Relaxed structures: P21/m HfSe3(001) on I-42d CuInS2(110)

2 cells of HfSe3(001) on 1 of CuInS2(110), with [1-10] along [1-11]; the film is strained by +4.4% and +3.2% in the plane and −1.6% along its normal. The learned potential PET-MAD placed the film on the substrate, for up to three pairs of terminations. DFT then relaxed up to 6 Å on each side of the interface, with the rest of the substrate held and the rest of the film rigid, and the same atoms of each slab alone.

The interface (12 Cu, 12 Hf, 12 In, 24 S and 36 Se atoms), relaxed in r2SCAN+rVV10:
96
Lattice="6.7768 0 0 -2.3177 6.3681 0 0 0 64" pbc="T T F"
S 1.046 3.769 7.611
S 5.702 0.843 7.735
In 1.35 5.997 8.343
Cu -0.854 2.984 8.411
Cu 2.058 3.312 9.593
S 4.342 3.916 9.68
In 0.067 0.03 9.76
S 2.329 0.976 9.9
S 1.138 4.064 11.585
In 5.593 3.179 11.694
Cu 1.089 6.367 11.694
S 5.591 0.704 11.82
S 2.187 0.704 13.531
Cu 0 0 13.644
In 2.23 3.184 13.644
S 4.546 4.072 13.757
S 5.705 0.888 15.475
In 3.388 0 15.588
Cu -1.159 3.184 15.588
S 1.028 3.888 15.7
S 4.416 3.888 17.418
In 0 0 17.531
Cu 2.23 3.184 17.531
S 2.316 0.888 17.644
S 1.157 4.072 19.362
Cu 3.388 0 19.475
In -1.159 3.184 19.475
S 5.575 0.704 19.587
S 2.187 0.704 21.305
Cu 0 0 21.418
In 2.23 3.184 21.418
S 4.546 4.072 21.531
S 5.705 0.888 23.249
In 3.388 0 23.362
Cu -1.159 3.184 23.362
S 1.028 3.888 23.474
S 4.414 3.891 25.172
In 6.771 0 25.309
Cu 2.227 3.187 25.317
S 2.312 0.888 25.415
S 1.162 4.097 27.136
In -1.144 3.2 27.231
Cu 3.302 0.027 27.326
S 5.507 0.719 27.328
Cu -2.069 6.222 28.695
In 2.367 2.962 28.983
S 2.252 0.587 29.232
S 4.553 4.055 29.257
Se 6.276 0.357 31.8
Se 1.74 3.527 31.777
Se 4.317 1.71 31.996
Se -0.213 4.891 32.016
Hf -0.331 2.572 33.455
Hf 1.927 5.798 33.457
Se 1.948 1.003 34.403
Se 4.18 4.191 34.403
Se 5.345 1.002 35.389
Se 0.816 4.173 35.368
Hf 3.065 2.596 36.321
Hf -1.482 5.78 36.321
Se 2.872 0.282 37.912
Se 1.035 1.729 37.903
Se 5.102 3.466 37.912
Se 3.265 4.913 37.903
Se 5.469 0.998 41.12
Se 2.756 2.731 41.143
Se 0.921 4.182 41.12
Se -1.791 5.915 41.143
Hf 0.719 1.864 42.72
Hf 2.948 5.048 42.72
Se 2.994 0.275 43.664
Se 5.223 3.459 43.664
Se 6.377 0.276 44.635
Se 1.829 3.46 44.635
Hf 4.106 1.867 45.581
Hf -0.441 5.051 45.581
Se 2.076 1 47.164
Se -0.634 2.737 47.172
Se 4.306 4.184 47.164
Se 1.595 5.921 47.172
Se 6.51 0.269 50.38
Se 3.797 2.002 50.403
Se 1.963 3.453 50.38
Se -0.75 5.187 50.403
Hf 1.76 1.135 51.98
Hf 3.989 4.319 51.98
Se -0.513 2.729 52.93
Se 1.716 5.913 52.93
Se 2.871 2.73 53.896
Se -1.677 5.914 53.896
Hf 5.155 1.131 54.855
Hf 0.607 4.315 54.855
Se 3.081 0.21 56.432
Se 0.463 2.057 56.423
Se 5.31 3.394 56.432
Se 2.693 5.241 56.423

The strained slab of P21/m HfSe3(001) alone (12 Hf and 36 Se atoms), relaxed in r2SCAN+rVV10:
48
Lattice="6.7768 0 0 -2.3177 6.3681 0 0 0 38.4" pbc="T T F"
Se 6.314 0.325 6.932
Se 4.385 1.676 6.936
Se 1.766 3.509 6.932
Se -0.162 4.86 6.936
Hf -0.311 2.591 8.506
Hf 1.919 5.775 8.506
Se 1.962 0.999 9.455
Se 4.192 4.183 9.455
Se 5.35 1 10.427
Se 0.803 4.184 10.427
Hf 3.074 2.592 11.371
Hf -1.473 5.776 11.371
Se 2.881 0.278 12.962
Se 1.044 1.725 12.953
Se 5.111 3.462 12.962
Se 3.274 4.909 12.953
Se 5.478 0.994 16.17
Se 2.765 2.727 16.193
Se 0.931 4.178 16.17
Se -1.782 5.911 16.193
Hf 0.728 1.86 17.77
Hf 2.957 5.044 17.77
Se 3.003 0.271 18.714
Se 5.232 3.455 18.714
Se 6.386 0.272 19.685
Se 1.839 3.456 19.685
Hf 4.115 1.863 20.631
Hf -0.432 5.047 20.631
Se 2.085 0.996 22.214
Se -0.625 2.733 22.222
Se 4.315 4.18 22.214
Se 1.605 5.917 22.222
Se 6.519 0.265 25.43
Se 1.972 3.449 25.43
Se 3.807 1.998 25.453
Se -0.741 5.183 25.453
Hf 1.769 1.131 27.03
Hf 3.998 4.315 27.03
Se -0.504 2.725 27.98
Se 1.725 5.909 27.98
Se 2.88 2.726 28.946
Se -1.667 5.91 28.946
Hf 5.164 1.127 29.905
Hf 0.617 4.311 29.905
Se 3.09 0.206 31.482
Se 0.472 2.053 31.473
Se 5.32 3.39 31.482
Se 2.702 5.237 31.473
